Relaxed point defects in ZrSiO4 (I41/amd)

Each is one defect in a periodic cell, named by the atoms that it adds and removes. Nearby atoms may have rearranged, and its site needn't be the most stable one. Unless it was free, the lattice is the bulk crystal's, which may come from another functional.

One interstitial Mg atom (MgO64Si16Zr16, charge +2), loosely relaxed in r2SCAN:
97
Lattice="6.6236 -6.6236 5.9887 6.6236 6.6236 5.9887 -6.6236 -6.6236 5.9887" pbc="T T T"
O 1.23 -1.491 2.622
O -1.218 -1.734 2.651
Si 0.007 -1.637 3.721
Zr 3.364 1.668 3.759
O 3.334 -0.459 4.137
O 3.318 -2.894 4.175
O 0.069 -2.871 4.77
O -0.036 -0.419 4.795
Zr 0.022 -4.968 5.212
Si 3.309 -1.655 5.245
O 4.5 -4.972 5.643
O -2.075 -4.89 5.579
O 2.08 1.633 5.605
O 2.082 -4.989 5.67
O 4.526 1.66 5.663
O -4.575 -5.11 5.912
O 2.085 -1.652 6.305
O 4.529 -1.653 6.31
Si 3.299 -4.976 6.745
Si -3.168 -4.897 6.733
Zr -0.004 -1.664 6.728
Zr 6.614 -1.653 6.737
Si 3.282 1.645 6.711
Zr 6.454 4.819 6.674
O -0.038 -6.195 7.149
O -0.01 -3.756 7.146
O 6.503 -3.733 7.134
O 6.617 0.418 7.144
O 6.411 -6.186 7.173
O 6.659 2.843 7.15
Mg -4.973 -6.466 7.469
O -3.114 -6.186 7.787
O 3.333 -6.197 7.814
O 3.305 -3.757 7.818
O -3.204 -3.733 7.832
O 3.283 0.432 7.793
O 3.272 2.863 7.788
Zr 3.289 -8.286 8.246
Si -0.004 -4.975 8.219
Si 6.467 -4.9 8.231
Zr 3.299 -1.666 8.234
Si 6.628 1.619 8.225
Zr -3.163 -8.426 8.288
O 1.235 -8.27 8.649
O 7.826 -1.674 8.647
O -1.173 -8.326 8.668
O -1.233 -1.652 8.653
O 1.21 -1.652 8.659
O 5.383 -1.677 8.669
O 7.874 -5.112 9.047
O -1.206 -4.973 9.319
O 1.214 -4.989 9.293
O 5.397 1.647 9.267
O 7.841 1.623 9.301
O 5.374 -4.894 9.385
Si 0.048 -8.297 9.741
Si -0.014 -1.655 9.72
Si 6.612 -1.675 9.728
Zr 3.326 1.644 9.677
Zr 9.919 1.612 9.743
Zr 3.274 -4.968 9.752
O 9.88 -2.894 10.15
O 3.258 -9.531 10.162
O 3.319 -7.076 10.151
O 3.225 -2.871 10.192
O 9.912 -0.453 10.156
O 3.332 -0.42 10.169
O 0.036 -9.516 10.801
O 0.006 -7.076 10.798
O -0.025 -2.894 10.788
O 6.66 -2.909 10.789
O -0.038 -0.458 10.827
O 6.597 -0.453 10.801
Zr -0.071 -11.577 11.203
Si 3.307 -8.298 11.224
Zr 0 -5.009 11.206
Si 9.869 -1.675 11.212
Si 3.288 -1.638 11.241
Zr 6.587 -4.981 11.28
O 2.077 -4.999 11.653
O 4.519 -4.974 11.685
O 2.093 -8.299 12.306
O 4.536 -8.301 12.282
O 4.513 -1.735 12.312
O 11.09 -1.704 12.285
O 8.682 -1.648 12.303
O 2.062 -1.491 12.338
Si 3.29 -5.004 12.729
Zr 6.629 -1.661 12.706
O 6.635 -6.192 13.16
O 6.645 -3.759 13.164
O 3.301 -6.207 13.807
O 3.259 -3.78 13.803
Zr 3.306 -8.275 14.215
Si 6.635 -4.979 14.24
O 5.392 -4.964 15.29
O 7.836 -4.99 15.347

One interstitial Mg atom (MgO64Si16Zr16, charge -1, atomic moments summing to 0.8 μB), loosely relaxed in r2SCAN:
97
Lattice="6.6236 -6.6236 5.9887 6.6236 6.6236 5.9887 -6.6236 -6.6236 5.9887" pbc="T T T"
O -1.165 -1.74 2.66
O 1.27 -1.743 2.655
Si 0.077 -1.794 3.732
Zr 3.287 1.64 3.735
O 3.322 -0.453 4.149
O 3.301 -2.898 4.163
O -0.071 -0.456 4.665
O 0.058 -2.961 4.827
Zr 0.003 -5.126 5.204
Si 3.313 -1.672 5.22
O 4.521 -4.909 5.65
O 4.52 1.64 5.639
O 2.09 -5.06 5.684
O -4.518 -4.998 5.653
O -2.082 -4.978 5.674
O 2.089 1.595 5.682
O 4.536 -1.68 6.283
O 2.076 -1.638 6.262
Zr 6.681 4.92 6.627
Si -3.319 -4.973 6.734
Si 3.323 -4.957 6.732
Zr 0.01 -1.74 6.725
Zr 6.643 -1.619 6.681
Si 3.32 1.604 6.728
O 6.533 -6.358 7.031
O -0.029 -6.229 7.141
O 0.006 -3.799 7.149
O 6.68 -3.756 7.053
O 6.597 0.447 7.095
O 6.621 2.843 7.149
O -3.315 -6.186 7.811
O 3.519 -6.182 7.807
O -3.367 -3.741 7.791
O 3.257 -3.738 7.79
O 3.315 0.393 7.792
O 3.31 2.8 7.806
Zr 3.262 -8.38 8.204
Zr -3.297 -8.285 8.217
Si -0.027 -5.013 8.216
Zr 3.364 -1.654 8.223
Si 6.629 1.622 8.215
Mg 5.408 -6.412 8.552
O -1.207 -1.74 8.623
O 1.24 -1.723 8.606
O 5.389 -1.496 8.625
O 7.935 -1.341 8.604
O -1.236 -8.324 8.665
O 1.197 -8.303 8.659
Si 6.763 -3.911 8.665
O -1.247 -4.988 9.282
O 1.184 -5.05 9.286
O 5.415 1.618 9.296
O 7.859 1.615 9.279
O 7.842 -4.953 9.358
O 5.443 -4.712 9.353
Si 6.694 -1.861 9.637
Si -0.015 -8.341 9.726
Si 0.024 -1.727 9.67
Zr 3.308 1.643 9.73
Zr 9.956 1.637 9.728
Zr 3.253 -4.888 9.773
O 3.314 -9.52 10.149
O 3.435 -7.064 10.097
O 9.868 -2.881 10.132
O 3.364 -2.814 10.149
O 3.314 -0.405 10.158
O 10.025 -0.441 10.164
O 0.036 -2.94 10.746
O 0.033 -0.506 10.714
O 0.008 -9.547 10.791
O -0.029 -7.097 10.779
O 6.654 -0.554 10.757
O 6.619 -2.888 11.022
Si 3.353 -8.273 11.185
Zr -0.012 -5.002 11.208
Si 9.95 -1.672 11.215
Si 3.352 -1.616 11.223
Zr 0.005 -11.696 11.315
Zr 6.628 -4.995 11.331
O 2.077 -4.969 11.678
O 4.531 -4.973 11.67
O 2.115 -8.227 12.231
O 4.559 -8.306 12.27
O 11.173 -1.755 12.272
O 2.125 -1.67 12.275
O 4.54 -1.617 12.32
O 8.734 -1.638 12.294
Si 3.316 -4.966 12.733
Zr 6.63 -1.696 12.732
O 6.621 -6.257 13.158
O 6.638 -3.817 13.229
O 3.369 -6.184 13.792
O 3.323 -3.75 13.8
Zr 3.305 -8.254 14.192
Si 6.632 -5.052 14.269
O 7.862 -5.055 15.313
O 5.408 -5.046 15.323

One interstitial Mg atom (MgO64Si16Zr16, charge +1, atomic moments summing to 0.8 μB), loosely relaxed in r2SCAN:
97
Lattice="6.6236 -6.6236 5.9887 6.6236 6.6236 5.9887 -6.6236 -6.6236 5.9887" pbc="T T T"
Mg 1.646 0.118 1.488
O 1.211 -1.528 2.632
O -1.242 -1.73 2.677
Si -0.005 -1.646 3.725
Zr 3.363 1.666 3.754
O 3.317 -2.903 4.196
O 3.323 -0.445 4.154
O 0.058 -2.876 4.782
O -0.032 -0.424 4.799
Zr 0.021 -4.974 5.213
Si 3.307 -1.655 5.243
O 4.499 -4.967 5.639
O -2.08 -4.882 5.579
O 2.077 1.636 5.612
O 2.077 -4.989 5.673
O 4.52 1.653 5.661
O -4.579 -5.112 5.906
O 2.083 -1.651 6.309
O 4.527 -1.648 6.312
Si 3.3 -4.974 6.74
Si -3.177 -4.887 6.732
Zr -0.006 -1.664 6.729
Zr 6.618 -1.65 6.732
Si 3.283 1.645 6.712
Zr 6.479 4.84 6.687
O -0.037 -6.186 7.146
O 6.512 -3.714 7.14
O 6.647 2.807 7.143
O 6.4 -6.149 7.173
O -0.015 -3.753 7.153
O 6.619 0.4 7.153
O -3.108 -6.151 7.79
O 3.331 -6.187 7.817
O 3.309 -3.754 7.811
O -3.216 -3.715 7.823
O 3.283 0.43 7.792
O 3.271 2.858 7.793
Zr 3.302 -8.283 8.229
Si -0.005 -4.974 8.224
Si 6.472 -4.887 8.231
Zr 3.301 -1.668 8.233
Si 6.625 1.609 8.226
Zr -3.185 -8.41 8.274
O 7.824 -1.675 8.649
O -1.142 -8.31 8.662
O 1.258 -8.267 8.658
O 5.38 -1.676 8.673
O -1.231 -1.647 8.651
O 1.212 -1.65 8.655
O 7.874 -5.112 9.056
O -1.206 -4.969 9.323
O 1.218 -4.99 9.29
O 5.394 1.635 9.272
O 7.834 1.613 9.307
O 5.376 -4.882 9.385
Si 0.058 -8.29 9.739
Zr 3.275 -4.973 9.749
Si -0.012 -1.654 9.721
Si 6.611 -1.675 9.73
Zr 3.326 1.643 9.683
Zr 9.917 1.631 9.731
O 9.902 -0.449 10.15
O 3.257 -9.535 10.165
O 3.321 -7.075 10.153
O 3.237 -2.875 10.18
O 9.872 -2.891 10.151
O 3.329 -0.424 10.165
O 0.045 -9.515 10.8
O 0.016 -7.072 10.803
O -0.023 -2.903 10.766
O 6.662 -2.912 10.786
O 6.598 -0.452 10.799
O -0.025 -0.444 10.809
Zr -0.07 -11.582 11.21
Si 3.308 -8.298 11.221
Zr 0.001 -4.991 11.22
Si 9.86 -1.668 11.213
Si 3.301 -1.647 11.238
Zr 6.589 -4.981 11.271
O 2.084 -5.009 11.645
O 4.523 -4.986 11.68
O 2.095 -8.3 12.303
O 4.539 -8.301 12.279
O 4.539 -1.73 12.286
O 11.059 -1.689 12.29
O 8.66 -1.644 12.294
O 2.085 -1.531 12.331
Si 3.293 -5.014 12.727
Zr 6.617 -1.659 12.722
O 6.636 -6.193 13.159
O 6.647 -3.764 13.16
O 3.299 -6.224 13.798
O 3.272 -3.816 13.81
Zr 3.302 -8.272 14.219
Si 6.634 -4.979 14.239
O 5.398 -4.971 15.292
O 7.84 -4.987 15.34
